Relaxed structures from a DFT study of these cases:
- solid Ga(C3H9As)I3 (C3H9As has SMILES C[As](C)C); molecular crystal
- gaseous Ga(C3H9As)I3 (C3H9As has SMILES C[As](C)C)

They can include metastable forms, forms that only their symmetry keeps from distorting, and reference structures, such as a clean host or a free molecule. Many lattices were held, and may come from another functional.

The crystal (Ga(C3H9As)I3), relaxed in rev-vdW-DF2 with the lattice free:
{"group": "P-1", "cell": {"a": 7.157, "b": 8.047, "c": 11.194, "alpha": 89.94, "beta": 89.97, "gamma": 65.76}, "sites": [["As", "2i", 0.4497, 0.2659, 0.2502], ["C", "2i", 0.2625, 0.9078, 0.7495], ["C", "2i", 0.3205, 0.2057, 0.3875], ["C", "2i", 0.3212, 0.2047, 0.1133], ["Ga", "2i", 0.4037, 0.5898, 0.2497], ["H", "2i", 0.1559, 0.2949, 0.3859], ["H", "2i", 0.1564, 0.2933, 0.1148], ["H", "2i", 0.1656, 0.8314, 0.7484], ["H", "2i", 0.2321, 0.992, 0.8303], ["H", "2i", 0.2334, 0.9939, 0.6695], ["H", "2i", 0.3446, 0.0619, 0.3801], ["H", "2i", 0.346, 0.0607, 0.121], ["H", "2i", 0.3894, 0.2293, 0.4699], ["H", "2i", 0.3897, 0.2285, 0.0308], ["I", "2i", 0.2004, 0.7354, 0.0598], ["I", "2i", 0.2008, 0.7356, 0.4397], ["I", "2i", 0.2469, 0.3922, 0.7504]]}

A free molecule (1 As, 3 C, 1 Ga, 9 H and 3 I atoms), relaxed in rev-vdW-DF2:
17
pbc="F F F"
H 1.994 1.5 0.441
H 2.508 -0.211 0.291
H 1.772 0.372 1.831
H 0.379 -2.485 0.317
H -1.359 -2.083 0.482
H -0.233 -1.771 1.856
H -1.028 2.198 0.728
H -2.253 0.89 0.743
H -1.075 1.03 2.101
I 0.333 2.612 -2.858
I 1.571 -1.507 -3.219
I -2.617 -0.539 -2.822
C 1.769 0.467 0.738
C -0.341 -1.787 0.763
C -1.226 1.159 1.022
Ga -0.197 0.156 -2.453
As 0.003 -0.002 0.037
